Relaxed structures from a DFT study of Cr on N's site in free-standing monolayer h-BN

They can include metastable forms and reference structures, such as a clean host or a free molecule. Learned potentials proposed many of the starting structures, and made any amorphous part.

A slab (B81CrN80, charge +2, net moment 5 μB), relaxed in HSE06:
162
Lattice="22.4557 0 0 -11.2278 19.4472 0 0 0 16" pbc="T T F"
B 9.983 0.002 6.941
B 12.474 0.002 6.933
N 9.981 1.443 6.941
N 12.476 1.443 6.933
B 11.229 2.164 6.931
B 13.718 2.165 6.943
N 11.229 3.603 6.926
N 13.723 3.603 6.938
B 9.984 4.325 6.931
B 12.473 4.325 6.925
N 9.981 5.763 6.923
N 12.476 5.763 6.917
N 14.97 5.763 6.942
B 8.738 6.485 6.932
B 11.229 6.484 6.914
B 13.719 6.485 6.923
N 8.734 7.923 6.923
N 11.229 7.923 6.91
N 13.723 7.923 6.917
N 16.217 7.923 6.941
B 7.49 8.644 6.93
B 9.983 8.643 6.914
B 12.475 8.643 6.912
B 14.967 8.644 6.925
B 17.46 8.646 6.949
N -4.991 10.083 6.938
N 4.992 10.083 6.939
N 7.487 10.083 6.925
N 9.981 10.083 6.918
N 12.476 10.083 6.918
N 14.97 10.083 6.925
B -3.745 10.805 6.939
B -1.248 10.806 6.945
B 1.25 10.806 6.945
B 3.746 10.805 6.938
B 6.241 10.803 6.93
B 8.735 10.8 6.924
B 11.229 10.799 6.923
B 13.722 10.8 6.926
B 16.216 10.803 6.931
N -6.239 12.244 6.939
N -3.743 12.244 6.935
N -1.247 12.243 6.931
N 1.249 12.243 6.929
N 3.745 12.244 6.929
N 6.24 12.244 6.932
N 8.735 12.244 6.938
N 11.229 12.243 6.943
N 13.723 12.244 6.943
B -4.99 12.962 6.941
B -2.495 12.965 6.931
B 0.001 12.965 6.926
B 2.497 12.965 6.926
B 4.992 12.962 6.932
B 7.486 12.958 6.943
N -2.496 14.406 6.932
N 0.001 14.406 6.921
N 2.498 14.406 6.924
N 4.994 14.406 6.94
B -3.741 15.124 6.948
B -1.247 15.126 6.927
B 1.248 15.126 6.922
B 3.743 15.124 6.934
N -1.248 16.568 6.931
N 1.249 16.568 6.925
N 3.746 16.568 6.945
B -2.492 17.287 6.948
B 0.001 17.288 6.927
B 2.494 17.287 6.935
N 0.001 18.729 6.931
N 2.497 18.729 6.941
B 7.493 0.003 6.983
B 14.964 0.003 6.963
B 17.451 0 7.031
N 7.485 1.443 6.986
N 14.972 1.443 6.966
N 17.468 1.443 7.043
B 6.252 2.167 7.019
B 8.739 2.165 6.958
B 16.205 2.167 6.996
N 6.239 3.603 7.011
N 8.734 3.603 6.952
N 16.218 3.603 6.989
B 5.008 4.332 7.037
B 7.495 4.327 6.971
B 14.962 4.327 6.953
B 17.449 4.332 7.016
N 4.993 5.762 7.01
N 7.487 5.763 6.957
N 17.465 5.762 6.993
B -1.254 6.496 7.045
B 3.755 6.491 7.018
B 6.248 6.488 6.97
B 16.21 6.488 6.956
B 18.702 6.491 7.004
N -3.743 7.921 6.975
N -1.248 7.919 7.003
N 1.249 7.919 7.007
N 3.745 7.921 6.984
N 6.24 7.923 6.951
B -2.5 8.648 6.975
B 0.001 8.649 6.988
B 2.501 8.648 6.98
B 4.997 8.646 6.956
N -2.495 10.082 6.951
N 0.001 10.08 6.958
N 2.497 10.082 6.953
B 9.981 12.954 6.954
B 12.476 12.954 6.958
B 14.971 12.958 6.951
N -7.487 14.405 6.978
N -4.992 14.406 6.954
N 7.488 14.405 6.966
N 9.982 14.404 6.99
N 12.475 14.404 6.996
B -6.235 15.119 6.978
B 6.237 15.119 6.963
B 8.732 15.111 6.997
B 11.229 15.106 7.018
B 13.725 15.111 7.008
N -6.241 16.567 7.007
N -3.745 16.568 6.961
N 6.242 16.568 6.988
N 8.736 16.567 7.044
B -7.477 17.274 7.049
B -4.985 17.284 6.992
B 4.986 17.284 6.972
B 7.479 17.274 7.031
N -4.992 18.73 7.01
N -2.496 18.729 6.955
N 4.994 18.73 6.988
B 5.006 0 7.054
N 4.989 1.443 7.068
B 3.773 2.174 7.114
B 18.684 2.174 7.093
N 3.743 3.602 7.098
N 18.714 3.602 7.078
B 2.522 4.341 7.113
B 19.935 4.341 7.099
B 0.001 4.353 7.15
N -2.495 5.76 7.053
N 0.001 5.759 7.084
N 2.496 5.76 7.065
B 1.256 6.496 7.051
N -8.735 16.567 7.057
N 11.229 16.566 7.081
B 9.977 17.254 7.095
B 12.48 17.254 7.102
N -7.487 18.729 7.088
N 7.489 18.729 7.067
B 8.706 19.432 7.136
N 2.486 1.435 7.193
N 19.971 1.435 7.176
B 1.331 2.209 7.25
B 21.125 2.209 7.241
N -1.237 3.596 7.183
N 1.238 3.596 7.191
N -9.98 18.738 7.186
N 9.981 18.738 7.177
B -8.705 19.432 7.152
B 11.228 19.351 7.242
Cr -0.006 1.438 9.09

A slab (B81CrN80, charge +1, net moment 4 μB), relaxed in HSE06:
162
Lattice="22.4557 0 0 -11.2278 19.4472 0 0 0 16" pbc="T T F"
B 9.977 0.001 6.906
B 12.468 -0.001 6.891
N 7.492 1.445 6.949
N 9.982 1.442 6.889
N 12.474 1.44 6.891
N 14.966 1.438 6.94
B 8.74 2.166 6.904
B 11.229 2.163 6.884
B 13.718 2.162 6.918
N 8.742 3.606 6.887
N 11.234 3.604 6.883
N 13.728 3.602 6.933
B 7.501 4.33 6.911
B 9.989 4.327 6.878
B 12.48 4.325 6.91
N 7.497 5.769 6.892
N 9.99 5.767 6.879
N 12.483 5.765 6.924
B 6.253 6.492 6.911
B 8.745 6.489 6.878
B 11.236 6.487 6.905
N 3.75 7.926 6.946
N 6.246 7.929 6.885
N 8.742 7.929 6.878
N 11.236 7.928 6.922
B 4.998 8.647 6.9
B 7.494 8.648 6.877
B 9.989 8.648 6.905
N 2.494 10.078 6.936
N 4.993 10.085 6.884
N 7.491 10.088 6.88
N 9.986 10.089 6.925
B 3.742 10.8 6.899
B 6.241 10.804 6.879
B 8.738 10.806 6.909
N 1.242 12.237 6.934
N 3.739 12.24 6.889
N 6.237 12.244 6.886
N 8.735 12.249 6.931
B 2.489 12.959 6.903
B 4.986 12.959 6.886
B 7.484 12.96 6.915
N -0.008 14.401 6.936
N 2.488 14.4 6.895
N 4.984 14.4 6.893
N 7.481 14.403 6.937
B 1.239 15.121 6.908
B 3.733 15.118 6.892
B 6.228 15.115 6.92
N -1.256 16.565 6.94
N 1.239 16.562 6.898
N 3.734 16.561 6.898
N 6.227 16.558 6.942
B -0.008 17.284 6.909
B 2.484 17.282 6.895
B 4.976 17.278 6.925
N -2.501 18.729 6.944
N -0.006 18.726 6.895
N 2.487 18.724 6.897
N 4.978 18.721 6.944
B 3.728 19.444 6.924
B 7.485 0.005 6.978
N 17.455 1.433 7.034
B 6.256 2.171 7
B 16.205 2.159 6.994
N 6.254 3.61 6.974
N 16.223 3.597 7.02
B 5.017 4.337 7.034
B 14.972 4.322 6.983
N 5.006 5.772 6.974
N 14.978 5.76 7.002
B 3.761 6.493 6.999
B 13.729 6.484 6.971
N 1.252 7.912 7.045
N 13.73 7.924 6.992
B 2.499 8.64 6.973
B 12.482 8.647 6.967
B 14.975 8.644 7.036
N -0.001 10.072 7.01
N 12.48 10.089 6.993
B -1.249 10.797 7.024
B 1.245 10.797 6.959
B 11.232 10.808 6.972
B 13.726 10.808 7.037
N -1.253 12.238 6.998
N 11.23 12.252 7.005
B -2.5 12.962 7.019
B -0.006 12.959 6.955
B 9.981 12.966 6.983
N -2.504 14.404 7.002
N 9.979 14.412 7.02
B -3.75 15.128 7.03
B -1.255 15.123 6.958
B 8.725 15.115 6.992
N -3.753 16.571 7.017
N 8.721 16.561 7.032
B -2.502 17.288 6.966
B 7.466 17.268 7.001
N 7.462 18.714 7.042
B 6.212 19.439 7.002
B 4.993 0.014 7.126
N 5.007 1.453 7.1
B 18.684 2.154 7.124
B 17.466 4.317 7.086
N 2.514 5.771 7.098
N 17.475 5.751 7.095
B -3.732 6.465 7.128
B 1.261 6.478 7.122
B 16.223 6.479 7.052
N -3.734 7.905 7.107
N -1.241 7.902 7.104
N 16.224 7.918 7.062
B -4.985 8.636 7.084
B -2.49 8.631 7.093
B 0.003 8.634 7.054
N -4.988 10.078 7.08
N -2.494 10.072 7.064
N 14.973 10.085 7.054
B -6.236 10.805 7.073
B -3.742 10.799 7.068
N -6.242 12.249 7.083
N -3.747 12.242 7.055
N 13.722 12.252 7.066
B -7.489 12.973 7.088
B -4.994 12.967 7.071
B 12.475 12.97 7.055
N -7.496 14.421 7.113
N -5 14.412 7.069
N 12.47 14.419 7.098
B -8.742 15.143 7.133
B -6.245 15.136 7.099
B 11.224 15.129 7.087
N -6.253 16.582 7.111
B -4.997 17.294 7.06
B 9.96 17.265 7.123
N -4.997 18.736 7.051
N 19.936 1.414 7.215
B 3.788 2.186 7.238
N 3.774 3.62 7.181
N 18.723 3.585 7.152
B 2.539 4.348 7.237
B 19.975 4.291 7.222
N -2.478 5.728 7.184
N 0.014 5.736 7.214
B -1.236 6.465 7.166
N -8.754 16.598 7.188
N 11.218 16.584 7.152
B -7.494 17.305 7.171
B 12.456 17.313 7.224
N 9.946 18.719 7.214
N -7.501 18.752 7.218
B 8.684 19.419 7.154
N -1.209 3.533 7.349
B 2.506 0.041 7.369
B 21.152 2.103 7.39
B 0.041 4.311 7.367
N -10.02 18.794 7.35
B 11.15 19.428 7.39
N 2.55 1.474 7.491
N 1.304 3.633 7.49
B 1.416 2.259 7.87
Cr -0.05 1.413 9.123

A slab (B81CrN80, charge +1, net moment 6 μB), relaxed in HSE06:
162
Lattice="22.4557 0 0 -11.2278 19.4472 0 0 0 16" pbc="T T F"
B 4.992 0.001 6.938
B 7.485 0.002 6.908
B 9.98 0.001 6.888
B 12.476 0.001 6.879
B 14.971 0.002 6.888
B 17.464 0.001 6.915
N 4.973 1.441 6.941
N 7.477 1.442 6.908
N 9.978 1.442 6.888
N 12.478 1.442 6.882
N 14.978 1.442 6.895
N 17.483 1.441 6.927
B 6.233 2.162 6.922
B 8.731 2.162 6.896
B 11.228 2.162 6.884
B 13.725 2.162 6.888
B 16.222 2.162 6.912
N 6.231 3.6 6.919
N 8.73 3.601 6.894
N 11.228 3.602 6.884
N 13.726 3.601 6.892
N 16.225 3.6 6.918
B 4.99 4.322 6.93
B 7.485 4.322 6.902
B 9.98 4.322 6.886
B 12.476 4.322 6.887
B 14.971 4.322 6.904
B 17.466 4.321 6.934
N -2.487 5.747 6.946
N 2.488 5.747 6.936
N 0 5.755 6.945
N 4.985 5.757 6.916
N 7.483 5.761 6.896
N 9.98 5.762 6.885
N 12.476 5.762 6.888
N 14.973 5.761 6.905
N 17.47 5.757 6.929
B -3.741 6.478 6.932
B -1.249 6.483 6.937
B 1.249 6.483 6.931
B 3.742 6.478 6.917
B 6.238 6.482 6.899
B 8.733 6.483 6.886
B 11.228 6.483 6.885
B 13.723 6.483 6.896
B 16.218 6.482 6.915
N -3.74 7.915 6.922
N -1.247 7.916 6.922
N 1.247 7.916 6.913
N 3.74 7.915 6.901
N 6.236 7.92 6.89
N 8.732 7.922 6.883
N 11.228 7.923 6.886
N 13.724 7.922 6.898
N 16.22 7.92 6.912
B -4.99 8.641 6.916
B -2.496 8.642 6.918
B 0 8.642 6.911
B 2.496 8.642 6.9
B 4.99 8.641 6.89
B 7.486 8.643 6.883
B 9.981 8.643 6.884
B 12.475 8.643 6.893
B 14.97 8.643 6.906
N -4.99 10.081 6.913
N -2.495 10.08 6.91
N 0 10.079 6.9
N 2.496 10.08 6.889
N 4.99 10.081 6.881
N 7.486 10.083 6.88
N 9.981 10.085 6.887
N 12.475 10.085 6.898
N 14.97 10.083 6.908
B -6.239 10.803 6.912
B -3.744 10.803 6.91
B -1.248 10.803 6.901
B 1.248 10.803 6.889
B 3.744 10.803 6.88
B 6.239 10.803 6.878
B 8.734 10.804 6.884
B 11.228 10.804 6.896
B 13.722 10.804 6.907
N -6.24 12.246 6.915
N -3.744 12.244 6.908
N -1.248 12.243 6.895
N 1.248 12.243 6.881
N 3.744 12.244 6.874
N 6.24 12.246 6.877
N 8.735 12.247 6.89
N 11.228 12.248 6.906
N 13.721 12.247 6.915
B -7.487 12.966 6.919
B -4.991 12.964 6.913
B -2.496 12.964 6.9
B 0 12.964 6.885
B 2.496 12.964 6.875
B 4.992 12.964 6.874
B 7.487 12.966 6.885
B 9.981 12.965 6.903
B 12.475 12.965 6.917
N -7.49 14.411 6.927
N -4.994 14.407 6.915
N -2.497 14.406 6.898
N 0 14.405 6.881
N 2.497 14.406 6.872
N 4.994 14.407 6.875
N 7.491 14.411 6.892
N 9.983 14.412 6.918
N 12.473 14.412 6.932
B -8.736 15.129 6.936
B -6.239 15.125 6.924
B -3.744 15.126 6.906
B -1.248 15.126 6.888
B 1.248 15.126 6.874
B 3.744 15.126 6.873
B 6.24 15.125 6.886
B 8.736 15.129 6.911
B 11.228 15.126 6.936
N -6.243 16.57 6.929
N -3.746 16.568 6.907
N -1.249 16.568 6.887
N 1.249 16.568 6.874
N 3.747 16.568 6.875
N 6.244 16.57 6.893
N 8.742 16.58 6.927
B -7.486 17.285 6.943
B -4.991 17.287 6.919
B -2.496 17.287 6.896
B 0 17.287 6.879
B 2.496 17.287 6.875
B 4.991 17.287 6.886
B 7.486 17.285 6.914
N -4.996 18.73 6.922
N -2.498 18.729 6.897
N 0 18.729 6.88
N 2.498 18.729 6.879
N 4.996 18.73 6.894
N 7.492 18.731 6.928
N 2.459 1.433 7.001
N 19.997 1.433 6.992
B 3.735 2.163 6.965
B 18.721 2.163 6.957
N -1.223 3.573 7
N 1.223 3.573 6.998
N 3.731 3.594 6.959
N 18.725 3.594 6.96
B 0 4.332 6.975
B 2.493 4.313 6.962
B 19.963 4.313 6.966
N -8.742 16.58 6.951
N 11.228 16.58 6.963
B 9.986 17.292 6.958
B 12.469 17.292 6.97
N -7.492 18.731 6.952
N -9.992 18.762 7.004
N 9.992 18.762 6.993
B -8.723 19.442 6.979
B 8.723 19.442 6.964
B -0.001 0.015 7.062
B -1.235 2.153 7.06
B 1.235 2.153 7.062
Cr -0.003 1.441 9.128

A slab (B81CrN80, net moment 5 μB), relaxed in HSE06:
162
Lattice="22.4557 0 0 -11.2278 19.4472 0 0 0 16" pbc="T T F"
N 12.475 1.439 6.849
N 14.967 1.434 6.841
B 13.724 2.158 6.849
N 6.236 12.245 6.845
B 4.983 12.957 6.839
B 7.483 12.967 6.844
N 2.482 14.395 6.836
N 4.977 14.396 6.823
N 7.478 14.406 6.836
B 1.234 15.117 6.844
B 3.728 15.115 6.823
B 6.223 15.115 6.823
N 1.232 16.559 6.837
N 3.725 16.556 6.815
N 6.216 16.552 6.818
B 2.479 17.279 6.824
B 4.97 17.274 6.815
B 7.459 17.269 6.839
N 2.481 18.72 6.826
N 4.967 18.715 6.82
N 7.445 18.703 6.847
B 1.237 19.445 6.842
B 3.726 19.44 6.827
B 6.21 19.433 6.841
B 7.477 0.008 6.947
B 9.973 0.002 6.881
N 9.982 1.443 6.886
N 17.461 1.424 6.865
N 19.952 1.396 6.943
B 16.218 2.15 6.86
B 18.717 2.133 6.911
B 8.739 2.167 6.921
B 11.23 2.163 6.869
N 8.746 3.608 6.923
N 11.239 3.604 6.876
N 13.734 3.599 6.863
N 16.235 3.589 6.88
N 18.745 3.565 6.93
B 9.993 4.328 6.896
B 12.487 4.323 6.871
B 14.986 4.315 6.876
B 17.493 4.298 6.908
N 17.49 5.737 6.919
N 7.503 5.772 6.947
N 9.995 5.769 6.895
N 12.49 5.765 6.878
N 14.988 5.756 6.888
B -3.707 6.437 6.942
B 8.748 6.491 6.91
B 11.243 6.489 6.884
B 13.74 6.482 6.885
B 16.24 6.469 6.906
N -3.723 7.888 6.935
N 6.25 7.931 6.921
N 8.747 7.932 6.893
N 11.242 7.931 6.883
N 13.737 7.925 6.892
N 16.233 7.912 6.912
B -4.972 8.625 6.922
B -2.482 8.616 6.936
B 2.498 8.632 6.946
B 4.999 8.645 6.919
B 14.985 8.643 6.903
B 7.497 8.651 6.894
B 9.993 8.653 6.883
B 12.489 8.651 6.887
N -4.985 10.073 6.921
N -2.493 10.064 6.923
N -0.002 10.065 6.918
N 2.494 10.073 6.904
N 4.994 10.084 6.883
N 7.493 10.091 6.872
N 9.99 10.095 6.875
N 12.484 10.095 6.89
N 14.977 10.087 6.908
B -6.232 10.807 6.916
B -3.74 10.794 6.919
B -1.249 10.789 6.912
B 1.244 10.791 6.898
B 3.74 10.796 6.879
B 6.241 10.805 6.865
B 8.74 10.814 6.867
B 11.236 10.818 6.882
B 13.73 10.817 6.902
N -3.75 12.24 6.914
N -1.256 12.233 6.896
N 1.239 12.233 6.874
N 3.736 12.237 6.853
N -6.244 12.255 6.92
N 8.737 12.255 6.857
N 11.231 12.263 6.884
N 13.721 12.263 6.909
B -7.492 12.99 6.92
B -4.997 12.972 6.918
B -2.503 12.96 6.902
B -0.01 12.955 6.877
B 2.485 12.954 6.853
B 9.983 12.982 6.87
B 12.475 12.99 6.901
N -7.506 14.439 6.932
N -5.006 14.417 6.922
N -2.509 14.404 6.896
N -0.013 14.398 6.864
N 9.979 14.426 6.874
N 12.466 14.439 6.915
B -3.756 15.132 6.911
B -1.261 15.122 6.878
B 8.724 15.131 6.855
B -8.754 15.179 6.938
B -6.254 15.151 6.935
B 11.221 15.161 6.903
N -3.759 16.574 6.918
N -1.262 16.564 6.875
N 8.716 16.57 6.862
N 11.213 16.611 6.926
B -2.509 17.289 6.899
B -0.014 17.283 6.855
B 9.958 17.304 6.908
N -2.505 18.731 6.905
N -0.01 18.725 6.855
N 9.937 18.741 6.941
B 8.677 19.415 6.897
B 4.978 0.022 7.048
B 22.322 0.161 7.018
N 7.491 1.449 6.957
B 21.28 1.965 7.019
B 6.25 2.173 7.022
N -1.164 3.462 7.044
N 6.258 3.613 7.029
B -2.429 4.232 6.976
B 7.502 4.331 6.964
N -2.456 5.692 6.973
N 5.011 5.774 7.028
B -1.222 6.437 6.99
B 1.26 6.46 7.049
B 3.76 6.486 7.021
B 6.255 6.492 6.963
N -1.236 7.887 6.955
N 1.254 7.904 6.979
N 3.753 7.924 6.956
B 0.005 8.621 6.951
N -8.774 16.635 6.97
N -6.263 16.594 6.953
B -7.511 17.331 6.988
B -5.007 17.302 6.95
B -10.025 17.388 6.973
N -5.004 18.742 6.979
N -10.059 18.869 7.042
N 5.003 1.459 7.085
B 5.016 4.336 7.096
N 0.022 5.715 7.063
N 2.517 5.764 7.086
N -7.515 18.769 7.062
B 2.469 0.068 7.188
B 3.771 2.184 7.243
N 3.779 3.622 7.234
B 0.046 4.265 7.19
B 2.529 4.334 7.243
N 2.535 1.477 7.439
N 1.299 3.617 7.44
B 1.382 2.238 7.881
Cr -0.121 1.37 9.185

A slab (B81CrN80, charge +2, net moment 5 μB), relaxed in rev-vdW-DF2:
162
Lattice="22.5838 0 0 -11.2919 19.5581 0 0 0 16" pbc="T T F"
N 8.784 7.968 6.946
N 11.292 7.968 6.95
B 7.533 8.693 6.948
B 10.039 8.692 6.945
N 7.529 10.14 6.945
N 10.038 10.14 6.947
B 8.784 10.861 6.949
B 7.536 0.002 7.027
B 10.04 0.002 7
B 12.544 0.002 7
B 15.048 0.002 7.028
N 7.528 1.451 7.023
N 10.037 1.451 6.994
N 12.546 1.451 6.998
N 15.055 1.451 7.031
B 6.289 2.179 7.046
B 8.789 2.177 6.999
B 11.292 2.177 6.989
B 13.795 2.177 7.008
N 6.275 3.624 7.029
N 8.784 3.624 6.986
N 11.292 3.623 6.979
N 13.8 3.624 7.001
B 10.04 4.35 6.972
B 12.543 4.35 6.981
B 7.538 4.352 6.994
B 15.046 4.352 7.016
N 5.021 5.796 7.018
N 7.53 5.796 6.975
N 10.038 5.796 6.959
N 12.546 5.796 6.97
N 15.054 5.796 7.002
N 17.562 5.796 7.05
B 3.777 6.529 7.027
B 6.283 6.525 6.981
B 8.788 6.522 6.957
B 11.292 6.521 6.957
B 13.796 6.522 6.978
B 16.3 6.525 7.014
N -3.766 7.967 7.028
N -1.256 7.965 7.043
N 1.256 7.965 7.03
N 3.766 7.967 6.995
N 6.275 7.968 6.962
N 13.8 7.968 6.969
N 16.308 7.968 6.999
B -2.515 8.698 7.024
B 0 8.698 7.023
B 2.515 8.698 6.999
B 5.025 8.696 6.968
B 12.545 8.692 6.957
B 15.051 8.693 6.98
B 17.558 8.696 7.005
N -5.02 10.14 6.995
N -2.511 10.139 7.005
N 0 10.138 7
N 2.511 10.139 6.98
N 5.02 10.14 6.957
N 12.546 10.14 6.96
N 15.054 10.14 6.978
B -3.767 10.866 6.997
B -1.256 10.867 6.997
B 1.256 10.867 6.985
B 3.767 10.866 6.965
B 6.276 10.864 6.951
B 11.292 10.86 6.959
B 13.8 10.861 6.973
B 16.308 10.864 6.987
N -6.275 12.313 6.994
N -3.765 12.313 6.995
N -1.255 12.313 6.99
N 1.255 12.313 6.978
N 3.765 12.313 6.965
N 6.275 12.313 6.96
N 8.784 12.313 6.966
N 11.292 12.312 6.978
N 13.8 12.313 6.988
B -5.019 13.036 6.999
B -2.51 13.038 6.993
B 0 13.039 6.984
B 2.51 13.038 6.973
B 5.019 13.036 6.967
B 7.528 13.031 6.972
B 10.037 13.027 6.986
B 12.547 13.027 6.997
B 15.055 13.031 7
N -7.53 14.486 7.024
N -5.021 14.487 7.011
N -2.511 14.488 6.997
N 0 14.487 6.986
N 2.511 14.488 6.98
N 5.021 14.487 6.984
N 7.53 14.486 7
N 10.038 14.485 7.023
N 12.546 14.485 7.033
B -6.271 15.204 7.028
B -3.763 15.21 7.008
B -1.254 15.212 6.993
B 1.254 15.212 6.985
B 3.763 15.21 6.988
B 6.271 15.204 7.005
B 8.78 15.196 7.033
B 13.803 15.195 7.048
N -3.767 16.662 7.018
N -1.256 16.662 6.998
N 1.256 16.662 6.992
N 3.767 16.662 7.004
N 6.276 16.661 7.036
B -5.013 17.382 7.04
B -2.507 17.385 7.008
B 0 17.386 6.995
B 2.507 17.385 7.001
B 5.013 17.382 7.028
N -2.51 18.836 7.011
N 0 18.835 6.997
N 2.51 18.836 7.009
N 5.02 18.836 7.049
B 5.035 0 7.089
B 17.549 0 7.09
N 5.02 1.45 7.095
N 17.564 1.45 7.105
B 3.798 2.187 7.143
B 16.295 2.18 7.06
N 3.766 3.623 7.119
N 16.308 3.624 7.051
N 18.818 3.623 7.139
B 2.538 4.369 7.136
B 5.037 4.357 7.05
B 17.546 4.357 7.076
N -2.511 5.795 7.102
N 0 5.794 7.115
N 2.511 5.795 7.08
B -1.263 6.534 7.085
B 1.263 6.533 7.073
B 18.807 6.529 7.057
B 11.292 15.19 7.055
N -8.783 16.659 7.097
N -6.276 16.661 7.052
N 8.784 16.659 7.086
N 11.292 16.658 7.123
B 10.032 17.349 7.141
B 12.552 17.349 7.146
B -7.52 17.371 7.09
B 7.52 17.371 7.079
N -7.529 18.834 7.124
N -5.02 18.836 7.051
N 7.529 18.834 7.121
N 2.506 1.443 7.232
N 20.078 1.442 7.238
B 18.786 2.187 7.156
N -1.248 3.622 7.236
N 1.248 3.623 7.227
B 0 4.38 7.191
B 20.046 4.369 7.154
N -10.033 18.839 7.233
N 10.033 18.839 7.231
B -8.754 19.541 7.195
B 8.754 19.541 7.195
B 1.35 2.229 7.324
B 21.234 2.228 7.329
B 11.292 19.448 7.326
Cr 0.003 1.448 9.055

A slab (B81CrN80, charge +1, net moment 4 μB), relaxed in rev-vdW-DF2:
162
Lattice="22.5838 0 0 -11.2919 19.5581 0 0 0 16" pbc="T T F"
B 12.54 0 6.937
N 12.545 1.449 6.933
N 10.039 1.45 6.947
B 11.293 2.175 6.933
B 13.796 2.174 6.945
N 8.79 3.625 6.948
N 11.297 3.624 6.928
B 12.549 4.349 6.939
B 10.044 4.351 6.931
N 10.044 5.799 6.927
N 12.552 5.797 6.945
B 8.792 6.525 6.933
B 11.298 6.523 6.936
N 8.789 7.972 6.93
N 11.298 7.971 6.944
B 7.535 8.696 6.935
B 10.043 8.696 6.938
N 7.532 10.144 6.934
N 10.042 10.145 6.95
B 6.276 10.865 6.94
B 8.786 10.866 6.945
N 6.273 12.313 6.94
B 5.015 13.033 6.943
N 5.014 14.483 6.942
B 3.757 15.206 6.943
N 3.757 16.657 6.941
B 2.501 17.382 6.941
N -0.005 18.833 6.949
N 2.503 18.832 6.937
B 7.529 0.004 7.028
B 10.035 0.001 6.961
N 15.052 1.447 6.96
N 17.555 1.443 7.043
N 7.534 1.453 7.007
B 8.789 2.178 6.963
B 16.298 2.173 7.003
N 6.286 3.629 7.028
N 13.804 3.622 6.952
N 16.314 3.619 7.02
B 15.055 4.347 6.987
B 7.541 4.354 6.971
N 5.031 5.803 7.03
N 7.537 5.8 6.953
N 15.061 5.794 6.997
B 6.286 6.527 6.973
B 13.805 6.521 6.973
B 16.313 6.518 7.037
N 3.77 7.971 7.012
N 6.28 7.973 6.952
N 13.806 7.969 6.985
N 16.315 7.965 7.04
B 2.514 8.691 7.033
B 5.026 8.696 6.969
B 12.551 8.695 6.97
B 15.059 8.693 7.016
N 2.509 10.137 7.001
N 5.021 10.142 6.953
N 12.55 10.145 6.987
N 15.058 10.142 7.028
B -6.273 10.866 7.049
B 1.253 10.861 7.014
B 3.764 10.863 6.967
B 11.295 10.867 6.978
B 13.803 10.868 7.018
N -1.259 12.309 7.03
N 1.251 12.309 6.991
N 3.761 12.311 6.954
N 8.784 12.317 6.959
N 11.293 12.319 7.004
N 13.8 12.32 7.044
B -2.513 13.037 7.038
B -0.004 13.035 7.002
B 2.505 13.034 6.965
B 7.526 13.034 6.952
B 10.038 13.037 6.994
B 12.546 13.041 7.042
N -2.516 14.487 7.029
N -0.006 14.484 6.986
N 2.504 14.483 6.953
N 7.524 14.484 6.966
N 10.036 14.491 7.027
B -3.769 15.213 7.049
B -1.26 15.21 7.001
B 1.248 15.208 6.962
B 6.266 15.202 6.956
B 8.776 15.201 7.009
N -3.772 16.664 7.048
N -1.261 16.66 6.988
N 1.248 16.658 6.951
N 6.265 16.654 6.97
N 8.772 16.654 7.048
B -2.514 17.386 7.01
B -0.006 17.384 6.961
B 5.007 17.378 6.956
B 7.511 17.368 7.022
N -2.513 18.836 6.996
N 5.009 18.83 6.968
B 3.752 19.556 6.951
B 6.251 19.552 7.019
N 5.033 1.458 7.141
B 6.29 2.182 7.052
B 18.791 2.17 7.136
B 17.563 4.344 7.081
B 5.042 4.36 7.083
N 2.525 5.803 7.144
N 17.571 5.787 7.081
B -3.759 6.509 7.117
B 3.78 6.529 7.056
N -3.758 7.955 7.094
N -1.25 7.952 7.121
N 1.258 7.96 7.092
B -5.016 8.688 7.064
B -2.507 8.685 7.095
B 0.003 8.687 7.088
N -5.018 10.137 7.06
N -2.509 10.132 7.07
N -0.001 10.133 7.05
B -3.764 10.862 7.062
B -1.256 10.861 7.05
N -6.277 12.317 7.061
N -3.768 12.312 7.055
B -7.531 13.044 7.066
B -5.022 13.04 7.062
N -7.536 14.499 7.097
N -5.026 14.492 7.07
N 12.543 14.496 7.087
B -8.789 15.221 7.121
B -6.279 15.218 7.096
B 11.289 15.21 7.087
N -6.285 16.672 7.12
B -5.023 17.39 7.086
B 10.02 17.361 7.14
N -5.024 18.841 7.088
N 7.51 18.823 7.06
B 5.024 0.011 7.157
N 20.051 1.427 7.24
N 3.789 3.637 7.213
N 18.826 3.61 7.155
B 20.078 4.329 7.228
N -2.498 5.771 7.183
N 0.01 5.776 7.236
B -1.247 6.509 7.178
B 1.267 6.519 7.16
N -8.798 16.682 7.185
N 11.284 16.671 7.16
B -7.534 17.397 7.179
B 12.533 17.397 7.231
N 10.007 18.824 7.243
N -7.54 18.852 7.234
B 8.739 19.533 7.18
B 3.804 2.194 7.26
B 2.547 4.371 7.263
B 2.522 0.028 7.376
N -1.229 3.576 7.366
B 0.03 4.344 7.378
N -10.065 18.879 7.368
N 2.554 1.473 7.48
B 21.254 2.144 7.454
N 1.298 3.648 7.483
B 11.229 19.508 7.457
B 1.394 2.253 7.816
Cr -0.024 1.436 9.073
